Relaxed structures: amorphous SiO2/HfO2 with an oxide layer of 50% Tc and 50% Y

Each slab has the added oxide between SiO2 below and HfO2 above. Learned potentials melted, quenched and relaxed it. DFT then relaxed only its middle, for up to 12 steps.

A slab (Hf24O116Si24Tc4Y4), relaxed in r2SCAN:
172
Lattice="10.5 0 0 0 10.5 0 0 0 31" pbc="T T F"
O 6.755 5.609 5.424
O 3.919 6.022 5.414
O 9.316 6.219 5.431
O 10.026 8.776 5.43
O 8.464 3.611 5.598
O 1.366 6.71 5.596
O 8.96 0.891 5.813
Si 8.218 5.173 5.997
Si 10.4 7.28 5.998
O 2.693 2.35 6.111
Si 5.292 5.45 6.097
O 5.055 3.831 6.165
O 0.951 0.298 6.278
Si 9.948 10.167 6.28
Si 2.692 6.386 6.448
Si 8.991 2.382 6.517
O 4.995 1.237 6.805
Si 4.161 2.634 6.782
O 0.071 2.704 6.79
Si 1.38 1.749 6.876
O 3.12 7.67 7.342
O 5.299 9.043 7.416
O 2.547 5.173 7.541
O 5.401 6.365 7.464
O 8.339 5.241 7.616
O 10.437 7.407 7.629
O 9.418 9.768 7.779
Si 5.199 0.071 7.931
O 8.08 2.36 7.871
Si 4.609 7.704 7.999
O 3.86 3.095 8.305
O 1.715 1.569 8.44
O 6.625 0.3 8.639
Si 9.597 8.398 8.629
O 3.906 0.121 8.91
Si 3.162 4.442 8.869
O 8.208 7.57 8.898
Si 8.342 5.941 9.057
Si 7.5 1.559 9.176
Si 2.425 0.459 9.427
O 4.402 5.168 9.645
O 4.538 7.718 9.625
O 1.838 9.441 9.745
O 9.773 5.732 9.848
O 2.053 4.277 10.027
O 7.205 5.32 9.969
O 9.936 8.986 10.078
O 8.707 1.047 10.159
O 6.544 2.449 10.165
Si 4.457 6.449 10.646
O 2.276 1.244 10.826
Si 0.81 8.886 10.911
Si 10.09 6.091 11.408
Si 2.186 4.88 11.548
O 3.058 6.291 11.481
O 0.56 7.41 11.528
Si 7.082 5.595 11.566
O 5.748 6.535 11.65
Si 8.911 1.052 11.768
Si 6.42 2.662 11.789
O 0.633 5.014 12.042
O 10.404 1.594 12.123
O 8.564 6.157 12.076
Si 1.404 0.939 12.154
O 6.689 4.19 12.217
O 1.122 9.826 12.198
O 7.678 1.842 12.44
O 4.979 2.188 12.356
O 8.782 10.038 12.441
O 3.014 3.916 12.522
O 2.405 1.493 13.286
Si 3.667 2.615 13.252
Tc 8.647 9.358 14.147
O 7.258 8.431 14.234
O 9.982 8.381 14.466
O 1.606 6.662 14.669
O 3.898 2.726 14.803
O 6.768 4.408 15.003
O 1.363 3.808 15.133
O 8.566 0.103 15.3
O 0.994 0.225 15.373
Tc 1.956 5.309 15.691
Y 2.066 8.839 15.72
O 3.59 10.455 15.747
Hf 2.449 1.619 15.847
O 3.662 5.224 15.815
Tc 7.329 4.282 16.581
O 8.977 4.624 16.55
O 3.803 8.22 16.985
O 7.022 2.666 17.129
Y 10.266 0.274 17.246
O 0.936 2.096 17.232
O 1.463 5.7 17.287
O 8.998 8.614 17.299
O 6.423 5.485 17.535
O 3.375 1.624 17.648
O 1.136 9.11 17.593
O 6.309 8.974 17.749
Hf 4.356 10.16 17.665
Y 4.156 6.32 17.875
O 8.203 0.259 18.466
Tc 7.861 8.969 18.52
Hf 1.867 2.339 19.047
O 2.88 4.149 19.091
O 5.461 0.42 19.232
O 3.171 9.998 19.172
O 7.888 7.297 19.305
O 0.538 0.418 19.446
O 8.092 3.995 19.41
O 2.731 7.159 19.39
Y 6.777 2.125 19.494
O 5.468 3.928 19.529
O 5.316 6.95 19.491
O 0.402 3.772 19.556
O 0.209 7.198 19.568
Hf 1.509 8.903 19.683
Hf 1.497 5.522 19.908
Hf 6.764 5.502 19.913
O 8.524 9.264 20.341
O 3.055 1.939 20.652
Hf 4.29 0.149 20.941
O 8.38 1.896 20.916
Hf 4.14 3.721 20.999
Hf 9.423 3.754 20.97
Hf 9.361 7.321 21.02
Hf 9.742 0.457 21.062
Hf 4.118 7.337 21.094
O 2.962 5.469 21.301
O 8.252 5.636 21.289
O 2.868 8.973 21.283
O 5.468 2.003 21.461
O 0.302 2.097 21.548
O 0.226 5.53 21.497
O 5.527 5.496 21.549
O 0.216 9.034 21.454
O 5.431 8.998 21.475
O 4.34 0.275 23.144
O 9.59 0.28 23.141
O 4.344 3.776 23.144
O 9.593 3.781 23.143
O 4.346 7.281 23.147
O 9.597 7.273 23.145
O 1.615 0.275 23.337
O 6.864 0.276 23.341
O 1.619 3.776 23.339
O 6.868 3.777 23.338
O 1.623 7.275 23.338
O 6.871 7.274 23.34
Hf 0.501 2.026 23.625
Hf 5.75 2.026 23.628
Hf 0.503 5.526 23.628
Hf 5.754 5.525 23.628
Hf 0.503 9.024 23.624
Hf 5.752 9.024 23.629
Hf 3.086 0.274 24.726
Hf 8.335 0.276 24.726
Hf 3.086 3.773 24.728
Hf 8.338 3.776 24.727
Hf 3.089 7.274 24.729
Hf 8.34 7.274 24.728
O 4.377 2.025 25.096
O 9.628 2.028 25.094
O 4.381 5.523 25.097
O 9.631 5.525 25.1
O 4.381 9.026 25.102
O 9.63 9.028 25.092
O 1.937 2.023 25.154
O 7.187 2.027 25.155
O 1.94 5.526 25.158
O 7.191 5.525 25.157
O 1.939 9.023 25.153
O 7.189 9.024 25.154

A slab (Hf24O116Si24Tc4Y4), relaxed in r2SCAN:
172
Lattice="10.5 0 0 0 10.5 0 0 0 31" pbc="T T F"
O 10.116 6.56 5.346
O 10.09 9.16 5.277
O 9.346 1.275 5.361
O 9.196 4.045 5.492
O 2.081 8.043 5.586
Si 0.441 7.893 5.858
O 7.469 5.895 6.027
Si 9.087 5.543 6.138
O 7.614 9.796 6.149
Si 9.2 10.285 6.053
O 4.703 9.292 6.176
O 5.853 1.203 6.343
Si 9.341 2.633 6.282
O 4.55 5.86 6.333
Si 3.198 8.731 6.658
Si 6.062 10.117 6.688
O 5.995 3.833 6.804
Si 6.083 5.442 6.8
O 0.166 2.857 7.184
Si 6.465 2.39 7.286
O 8.076 2.392 7.261
O 2.293 9.936 7.253
Si 3.392 6.002 7.534
O 0.282 7.858 7.5
O 10.027 10.475 7.458
O 1.754 5.787 7.601
O 9.614 5.577 7.714
O 3.493 7.612 7.811
O 6.267 6.156 8.243
Si 1.002 10.329 8.152
Si 0.398 6.431 8.31
O 6.15 9.936 8.305
O 3.85 4.76 8.504
O 1.461 1.271 8.733
Si 0.568 2.601 8.726
O 6.029 2.026 8.804
O 1.479 3.773 9.363
Si 6.224 0.552 9.494
O 0.793 9.442 9.475
O 9.709 2.38 9.574
Si 2.98 4.168 9.822
Si 5.955 5.85 9.758
O 0.354 6.561 9.9
O 7.713 0.544 10.174
O 4.969 0.254 10.447
O 3.747 2.893 10.47
O 6.758 4.709 10.469
O 5.365 7.115 10.476
Si 8.97 1.465 10.69
O 3.043 5.375 10.864
Si 0.813 9.85 11.037
O 10.155 0.51 11.323
O 2.364 10.23 11.359
Si 0.217 6.903 11.512
O 8.246 2.623 11.619
Si 3.946 10.413 11.672
Si 7.106 3.748 11.838
O 0.457 8.477 11.8
O 9.185 6.581 11.951
Si 4.124 2.777 12.078
Si 5.178 7.532 12.11
O 5.706 3.101 12.238
O 4.593 9.031 12.253
O 1.255 6.021 12.373
O 3.952 1.252 12.602
Si 2.843 5.477 12.568
O 6.698 7.319 12.613
O 4.15 6.495 12.735
O 3.219 3.863 12.853
O 7.58 4.797 12.961
Si 7.986 6.404 13.034
O 2.487 5.686 14.351
O 9.145 9.483 14.51
O 8.3 6.578 14.568
O 7.802 9.614 15.134
O 0.41 7.381 15.351
O 3.2 9.248 15.442
O 0.11 4.608 15.474
Tc 1.234 5.914 15.583
O 7.885 2.477 15.889
Y 8.289 4.653 15.929
Y 9.136 0.658 16.078
O 0.592 1.885 16.098
Hf 8.778 8.088 16.164
O 3.202 2.866 16.435
Tc 3.645 8.919 17.035
O 1.988 5.892 17.114
O 4.458 7.375 17.076
Tc 1.833 2.324 17.227
O 6.392 4.453 17.194
O 8.504 6.299 17.199
O 9.804 9.368 17.223
O 7.349 8.48 17.523
O 4.705 10.103 17.605
Hf 7.158 2.578 17.779
O 8.111 0.856 18.042
Y 6.423 6.616 18.011
O 2.202 8.889 18.024
O 2.235 0.956 18.105
O 8.734 3.664 18.25
O 1.237 3.531 18.361
Y 8.601 9.443 19.129
O 0.125 8.033 19.731
O 6.644 2.829 19.838
O 0.082 0.191 19.927
O 6.268 7.993 19.889
O 3.523 2.98 20.018
O 3.538 5.484 20.026
O 6.874 5.452 19.99
Hf 8.635 4.314 20.112
O 10.447 5.213 20.118
O 3.643 8.234 20.056
Hf 1.614 9.311 20.095
O 6.622 10.45 20.144
O 3.623 0.081 20.161
Hf 1.849 4.303 20.256
Hf 5.148 4.124 20.512
Tc 5.085 9.388 20.616
O 8.854 2.667 21.181
O 8.611 7.985 21.304
O 1.447 2.691 21.377
Hf 10.353 6.908 21.395
Hf 10.381 1.306 21.544
Hf 6.945 1.462 21.489
Hf 3.378 1.565 21.524
Hf 6.958 6.92 21.549
Hf 3.43 6.87 21.571
O 1.668 7.989 21.683
O 5.198 2.721 21.915
O 1.716 0.206 21.968
O 5.168 0.245 22.044
O 8.614 0.313 22.038
O 1.783 5.463 21.959
O 5.172 5.514 22.014
O 8.601 5.507 21.956
O 5.172 8.134 22.058
O 3.427 1.399 23.665
O 6.927 1.404 23.662
O 10.415 1.405 23.66
O 3.426 6.649 23.659
O 6.914 6.655 23.66
O 10.41 6.652 23.657
O 3.418 4.123 23.849
O 10.421 9.379 23.847
O 6.916 4.128 23.853
O 10.415 4.129 23.851
O 3.423 9.376 23.852
O 6.922 9.377 23.857
Hf 1.667 5.242 24.138
Hf 5.167 5.246 24.143
Hf 8.665 5.247 24.141
Hf 1.672 10.495 24.144
Hf 5.174 10.495 24.146
Hf 8.671 10.499 24.144
Hf 3.419 2.661 25.244
Hf 6.919 2.661 25.244
Hf 10.416 2.662 25.242
Hf 3.421 7.909 25.241
Hf 6.92 7.909 25.245
Hf 10.418 7.912 25.237
O 1.669 1.37 25.611
O 5.175 1.371 25.615
O 8.672 1.371 25.618
O 1.668 6.619 25.603
O 5.169 6.62 25.617
O 8.665 6.621 25.613
O 1.668 3.811 25.669
O 5.165 3.812 25.672
O 8.666 3.813 25.671
O 1.669 9.059 25.669
O 5.169 9.061 25.674
O 8.674 9.062 25.671

A slab (Hf24O116Si24Tc4Y4), relaxed in r2SCAN:
172
Lattice="10.5 0 0 0 10.5 0 0 0 31" pbc="T T F"
O 8.869 8.301 5.364
O 10.175 5.834 5.485
O 0.759 0.532 5.622
O 6.502 7.397 5.611
O 6.655 10.052 5.614
O 0.396 3.266 5.667
O 6.299 2.237 5.751
O 8.28 4 5.766
O 0.887 8.255 5.926
Si 7.415 8.677 6.009
Si 10.03 7.358 6.052
Si 9.808 4.388 6.16
O 5.803 4.938 6.163
Si 6.811 3.659 6.357
Si 0.844 1.93 6.472
Si 6.358 0.833 6.595
Si 0.954 9.727 6.607
Si 6.037 6.415 6.807
O 2.39 1.992 7.035
O 4.859 0.7 7.311
O 2.43 9.941 7.275
O 4.779 7.23 7.448
O 7.738 0.859 7.494
O 9.678 7.114 7.615
O 10.159 9.803 7.629
Si 3.263 0.778 7.746
O 10.222 1.77 7.672
O 7.6 8.695 7.651
O 9.866 4.404 7.775
O 6.827 3.411 7.954
O 7.197 6.24 7.965
Si 9.21 0.554 8.141
Si 8.287 7.394 8.383
O 2.878 5.903 8.516
O 4.265 3.652 8.773
Si 3.914 7.117 8.792
O 1.634 3.726 9.024
Si 5.823 3.378 9.197
Si 0.086 4.168 9.175
O 3.061 0.934 9.347
Si 3 4.497 9.303
O 3.05 8.355 9.379
O 8.941 0.317 9.728
O 5.883 1.926 9.875
O 8.69 7.428 9.949
O 0.036 5.552 9.994
O 4.888 6.695 10.029
O 9.942 3.025 10.105
O 6.363 4.446 10.283
Si 10.044 6.896 10.699
O 0.776 7.926 10.73
Si 2.329 8.365 10.849
Si 2.776 0.871 10.943
O 3.239 4.838 10.887
Si 8.585 0.236 11.338
O 1.569 1.9 11.395
Si 4.154 6.112 11.369
O 2.313 9.877 11.386
Si 5.757 1.549 11.453
Si 0.041 2.508 11.53
O 6.99 0.517 11.66
O 4.206 1.107 11.678
O 3.149 7.322 11.836
Si 6.382 4.402 11.901
O 9.484 1.415 12.046
O 9.006 9.367 12.04
O 5.955 2.906 12.349
O 9.737 6.478 12.277
O 7.874 4.682 12.403
O 5.289 5.544 12.388
O 10.445 3.822 12.511
Si 9.37 4.969 12.952
O 7.141 7.642 13.708
Y 9.308 8.317 13.826
O 5.409 0.674 14.127
O 9.336 5.202 14.519
O 0.823 7.777 14.847
O 9.623 10.346 14.918
O 6.609 5.394 15.295
Tc 6.619 7.122 15.292
O 4.976 7.574 15.325
O 7.249 2.37 15.394
Tc 5.94 1.236 15.619
O 8.314 7.813 15.851
O 1.494 0.494 16.174
Y 8.457 4.145 16.19
Tc 10.335 0.664 16.28
O 9.9 2.353 16.318
O 0.999 5.445 16.344
O 4.648 2.101 16.406
Tc 1.119 7.105 16.43
O 6.485 10.393 16.494
O 2.698 7.495 16.983
O 6.498 7.214 17.261
Y 4.548 6.05 17.472
O 10.417 7.749 17.496
O 9.785 10.388 17.693
O 9.072 5.382 17.755
Hf 8.357 7.274 18.02
O 3.22 4.504 18.07
O 5.972 4.507 18.064
Hf 4.412 2.629 18.526
O 3.163 1.232 18.82
O 5.856 1.39 18.925
O 8.167 8.803 19.351
O 4.542 6.466 19.641
O 1.111 6.219 19.748
O 8.275 0.845 19.799
O 0.79 0.948 19.767
O 7.87 6.291 19.759
O 1.108 8.946 19.751
O 4.559 9.393 19.891
Hf 2.785 5.031 20.02
Hf 9.855 10.072 20.047
Hf 6.413 10.342 20.026
Y 9.821 4.785 20.076
Hf 6.169 4.902 20.078
Hf 2.676 10.256 20.099
O 1.468 3.643 20.294
O 7.627 3.656 20.341
O 4.502 3.752 20.295
Hf 1.077 7.518 21.319
Hf 0.966 2.079 21.395
Hf 8.147 2.061 21.403
Hf 8.051 7.49 21.417
Hf 4.575 7.715 21.354
O 6.419 8.656 21.431
O 9.754 8.611 21.467
O 9.799 3.237 21.553
O 2.799 8.626 21.575
O 2.609 0.854 21.749
O 6.467 0.855 21.724
O 9.808 0.723 21.834
O 2.855 6.094 21.776
O 6.239 6.089 21.788
O 9.769 6.122 21.786
O 1.04 2.014 23.471
O 4.544 2.009 23.471
O 8.048 2.013 23.475
O 1.044 7.265 23.483
O 4.546 7.26 23.48
O 8.051 7.262 23.479
O 1.047 4.737 23.679
O 4.543 4.733 23.669
O 8.049 4.736 23.674
O 1.048 9.984 23.671
O 4.549 9.982 23.665
O 8.052 9.985 23.669
Hf 2.798 0.599 23.951
Hf 6.3 0.6 23.954
Hf 9.799 0.604 23.957
Hf 2.797 5.851 23.966
Hf 6.296 5.85 23.96
Hf 9.798 5.854 23.967
Hf 1.046 3.262 25.061
Hf 4.544 3.262 25.056
Hf 8.046 3.264 25.061
Hf 1.049 8.518 25.066
Hf 4.55 8.516 25.061
Hf 8.051 8.516 25.061
O 2.794 1.969 25.422
O 6.295 1.969 25.427
O 9.796 1.971 25.432
O 2.798 7.223 25.437
O 6.301 7.22 25.432
O 9.798 7.224 25.441
O 2.798 4.41 25.494
O 6.293 4.411 25.484
O 9.796 4.413 25.493
O 2.801 9.665 25.484
O 6.3 9.662 25.482
O 9.8 9.667 25.489

A slab (Hf24O116Si24Tc4Y4), relaxed in r2SCAN:
172
Lattice="10.5 0 0 0 10.5 0 0 0 31" pbc="T T F"
O 4.819 0.511 5.395
O 5.513 8.206 5.547
O 2.461 5.691 5.559
O 10.147 10.12 5.635
O 2.208 0.648 5.723
O 3.628 3.132 5.749
O 5.112 5.533 5.736
O 7.657 6.452 5.7
O 1.726 8.403 5.662
O 7.354 10.024 5.663
O 10.402 6.494 5.929
Si 5.764 9.775 5.99
Si 3.611 1.467 6.072
Si 6.106 6.777 6.139
Si 1.202 9.896 6.141
Si 3.704 4.766 6.161
Si 1.471 6.856 6.196
Si 8.765 9.824 6.479
Si 8.962 6.721 6.671
O 8.879 8.307 7.076
O 5.441 9.821 7.597
O 8.666 0.412 7.669
O 3.866 1.414 7.672
O 6.324 6.992 7.744
O 1.096 9.805 7.746
O 8.414 3.063 7.817
O 3.632 4.993 7.782
O 1.766 6.825 7.805
O 8.94 5.704 7.95
Si 5.03 0.634 8.489
O 6.371 1.542 8.539
Si 7.987 1.631 8.466
Si 3.048 6.274 8.627
Si 8.961 4.293 8.747
O 4.09 7.516 8.825
O 0.595 1.486 8.862
O 0.04 3.918 9.108
Si 5.675 7.237 9.184
Si 0.958 10.453 9.176
Si 0.862 2.748 9.82
O 2.445 3.043 9.923
O 4.708 0.181 9.985
O 8.533 1.543 10.014
O 7.823 4.339 9.955
O 2.397 5.813 10.032
O 5.663 5.846 10.006
O 6.544 8.297 10.039
O 10.377 9.568 9.968
O 2.209 0.018 10.172
O 5.121 3.406 10.476
Si 6.331 4.52 10.626
Si 3.519 0.236 11.069
Si 3.615 3.151 11.057
O 0.178 2.455 11.273
Si 9.235 1.707 11.469
Si 7.218 8.485 11.525
Si 10.121 9.302 11.536
Si 2.245 5.685 11.628
O 8.862 8.287 11.578
O 3.594 1.696 11.798
O 3.117 4.36 12.038
O 0.627 5.684 12.087
O 6.819 9.898 12.14
O 9.589 0.223 12.165
O 6.53 4.664 12.221
O 3.526 9.572 12.174
O 2.925 6.992 12.276
O 0.972 8.829 12.313
O 6.693 7.251 12.426
O 8.283 2.306 12.594
Si 2.503 8.485 12.839
Si 6.919 5.87 13.22
O 8.601 5.673 13.452
Y 7.514 0.642 13.645
Tc 10.395 5.763 13.876
O 1.555 5.009 14.181
O 0.065 7.366 14.251
O 2.822 8.32 14.39
O 6.042 5.923 14.541
O 5.669 1.472 14.739
O 7.531 8.942 14.704
O 3.086 0.47 15.018
O 9.294 0.495 15.245
Y 4.135 6.838 15.213
O 0.818 2.342 15.324
O 10.11 5.062 15.54
Tc 4.239 1.427 15.748
O 3.467 2.995 16.017
Hf 1.747 4.267 16.098
Tc 10.088 1.61 16.291
Tc 7.202 8.595 16.349
O 2.879 5.742 16.461
O 5.543 8.119 16.503
O 8.901 2.739 16.72
O 8.248 7.334 16.895
O 4.66 0.691 17.21
O 7.396 10.065 17.163
Y 8.701 5.087 17.62
O 0.255 0.782 17.653
O 0.677 3.834 17.688
O 6.846 4.221 17.718
O 4.88 2.334 19.335
O 10.248 5.795 19.319
Y 6.142 0.387 19.53
O 1.971 2.144 19.547
O 7.55 2.204 19.459
O 5.093 5.717 19.523
O 7.671 5.861 19.488
O 4.989 8.946 19.45
O 7.543 8.967 19.543
O 2.281 9.095 19.475
O 10.307 9.07 19.501
Hf 6.179 3.884 19.572
O 2.277 5.73 19.563
Hf 1.086 0.245 19.742
Hf 1.099 4.076 19.686
Hf 0.967 7.427 19.937
Hf 6.183 7.397 20
O 9.949 0.653 20.805
O 9.935 3.747 20.767
Hf 3.594 2.205 20.96
Hf 8.882 5.667 21.045
Hf 3.66 9.142 21.017
Hf 8.844 9.185 20.985
O 4.641 0.444 21.128
Hf 8.62 2.161 21.092
Hf 3.692 5.635 21.062
O 4.72 3.893 21.267
O 10.019 7.38 21.343
O 7.46 3.979 21.448
O 2.139 0.315 21.46
O 7.492 0.377 21.489
O 2.199 3.938 21.46
O 2.226 7.439 21.51
O 4.771 7.398 21.451
O 7.508 7.378 21.561
O 3.368 2.154 23.154
O 8.62 2.155 23.172
O 3.363 5.653 23.153
O 8.616 5.658 23.171
O 3.369 9.167 23.155
O 8.624 9.164 23.172
O 0.838 2.155 23.358
O 6.095 2.157 23.364
O 0.835 5.654 23.354
O 6.09 5.659 23.358
O 0.841 9.156 23.359
O 6.096 9.159 23.363
Hf 1.956 0.407 23.64
Hf 1.952 3.905 23.637
Hf 1.95 7.405 23.636
Hf 7.21 0.408 23.657
Hf 7.206 3.907 23.654
Hf 7.205 7.408 23.654
Hf 4.615 2.156 24.744
Hf 4.614 5.656 24.742
Hf 4.618 9.16 24.742
Hf 9.872 2.152 24.754
Hf 9.87 5.653 24.753
Hf 9.874 9.155 24.755
O 3.324 0.411 25.115
O 8.579 0.407 25.133
O 3.321 3.908 25.111
O 8.574 3.906 25.128
O 3.321 7.409 25.105
O 8.575 7.407 25.128
O 0.522 0.404 25.175
O 5.764 0.407 25.176
O 0.517 3.903 25.172
O 5.761 3.909 25.172
O 0.517 7.401 25.17
O 5.76 7.407 25.173

A slab (Hf24O116Si24Tc4Y4), relaxed in r2SCAN:
172
Lattice="10.5 0 0 0 10.5 0 0 0 31" pbc="T T F"
O 3.032 5.545 5.429
O 3.666 2.724 5.506
O 1.016 7.548 5.464
O 8.821 7.913 5.731
O 10.329 9.98 5.655
O 4.324 0.111 5.891
O 6.169 8.656 5.854
O 1.853 0.997 6.037
O 6.963 6.157 6.094
Si 2.386 6.914 6.111
O 3.54 8.05 6.092
Si 10.304 8.427 6.133
O 9.912 2.078 6.151
Si 3.625 4.202 6.196
Si 3.38 1.358 6.358
Si 7.364 7.682 6.398
Si 4.714 9.126 6.435
Si 0.332 0.782 6.473
O 7.902 3.769 6.583
O 5.187 4.408 6.563
O 10.488 4.592 6.875
Si 6.7 4.818 6.94
Si 9.413 3.357 7.018
O 2.556 3.998 7.419
O 1.871 6.428 7.595
Si 1.29 4.928 7.831
O 10.494 8.426 7.763
O 3.558 1.579 7.965
O 7.48 7.823 7.997
O 4.841 9.188 8.037
O 0.295 0.471 8.076
O 9.469 2.91 8.579
O 6.757 5.049 8.552
Si 10.331 9.633 8.852
O 4.723 3.605 9.179
O 8.78 9.748 9.291
Si 4.152 2.073 9.424
O 0.871 4.551 9.364
Si 7.721 8.515 9.444
Si 4.961 9.679 9.551
O 5.117 0.784 9.738
Si 5.962 4.405 9.801
Si 10.281 3.447 9.868
O 0.841 9.222 10.014
O 6.334 9.013 10.107
O 3.622 9.021 10.161
O 6.84 3.215 10.45
O 8.424 7.509 10.505
O 0.401 2.277 10.821
O 3.328 2.278 10.805
O 9.216 4.209 10.856
Si 2.192 9.185 10.887
O 5.62 5.484 10.958
Si 8.019 3.291 11.506
O 2.28 0.046 11.688
O 8.582 1.82 11.859
O 2.015 7.896 11.892
Si 8.468 7.385 12.116
Si 10.17 1.912 12.271
Si 3.408 2.932 12.311
O 2.759 4.381 12.272
Si 5.607 6.211 12.428
O 4.429 7.263 12.537
O 7.015 6.965 12.636
O 9.651 6.525 12.692
O 4.998 2.853 12.797
O 8.65 8.958 12.819
O 7.511 3.951 12.902
Y 0.914 5.278 12.887
O 0.048 0.592 13.091
O 10.325 3.219 13.241
Si 3.041 7.745 13.186
O 2.638 2.108 13.538
Hf 2.004 0.182 13.622
Si 6.038 3.703 13.7
O 5.445 5.21 13.699
O 3.269 9.164 13.888
O 2.261 6.652 14.096
O 0.641 8.986 14.382
Tc 9.438 9.152 14.441
O 5.38 0.714 14.816
Y 8.976 3.784 14.958
O 6.617 3.129 15.075
O 0.445 4.948 15.077
O 8.907 7.821 15.29
O 9.006 0.005 15.416
O 1.923 0.646 15.635
Y 1.767 2.866 15.864
Hf 1.618 6.37 16.09
O 10.117 2.461 16.209
Tc 5.32 1.349 16.363
O 2.745 4.798 16.46
O 2.497 8.15 16.461
O 4.204 2.721 16.583
O 8.539 4.943 16.886
O 6.841 1.453 17.078
O 6.037 5.038 17.088
O 6.886 7.957 17.245
Hf 2.385 9.918 17.168
O 4.424 0.109 17.273
Hf 10.117 0.858 17.464
O 0.303 9.475 17.458
O 0.36 6.688 17.588
Hf 4.087 4.641 17.973
O 1.421 1.302 18.086
Tc 7.396 4.761 18.165
O 3.987 6.529 18.356
Tc 7.085 8.392 18.836
O 6.728 10.071 18.859
O 8.405 3.532 19.035
Hf 0.451 8.037 18.991
O 9.08 0.797 19.097
O 5.771 3.777 19.106
O 7.513 6.169 19.135
O 2.682 4.035 19.167
O 8.85 8.449 19.249
O 2.277 9.181 19.156
O 5.664 8.012 19.839
Hf 3.522 7.545 20.001
O 1.578 6.721 20.057
O 4.431 1.135 20.438
Y 2.058 0.323 20.802
Hf 5.6 2.811 20.866
Hf 9.192 2.92 20.868
Hf 2.238 4.889 20.9
Hf 9.07 10.27 20.868
O 7.073 1.197 20.985
O 0.273 9.195 20.981
Hf 5.682 10.158 20.972
O 10.405 1.322 21.209
O 3.756 6.156 21.233
O 0.31 3.976 21.283
O 7.431 9.118 21.396
O 3.825 9.195 21.35
O 3.818 3.553 21.476
O 7.396 3.659 21.46
O 5.593 5.092 23.048
O 5.594 10.347 23.047
O 2.083 5.092 23.052
O 9.089 5.091 23.052
O 2.087 10.345 23.052
O 9.097 10.341 23.056
O 2.087 2.568 23.241
O 5.59 2.571 23.241
O 9.088 2.563 23.241
O 2.092 7.82 23.243
O 5.596 7.822 23.232
O 9.098 7.817 23.243
Hf 0.337 3.687 23.534
Hf 3.838 3.688 23.534
Hf 7.342 3.688 23.535
Hf 0.344 8.94 23.541
Hf 3.845 8.939 23.53
Hf 7.348 8.94 23.53
Hf 2.09 1.103 24.633
Hf 5.592 1.105 24.63
Hf 9.09 1.103 24.636
Hf 2.088 6.354 24.632
Hf 5.591 6.357 24.625
Hf 9.091 6.352 24.634
O 0.339 5.063 25.004
O 3.839 5.067 24.998
O 7.342 5.066 25.004
O 0.345 10.314 25.013
O 3.846 10.315 24.997
O 7.342 10.316 24.999
O 0.338 2.255 25.061
O 3.839 2.256 25.061
O 7.339 2.257 25.065
O 0.341 7.505 25.068
O 3.845 7.506 25.055
O 7.339 7.507 25.055
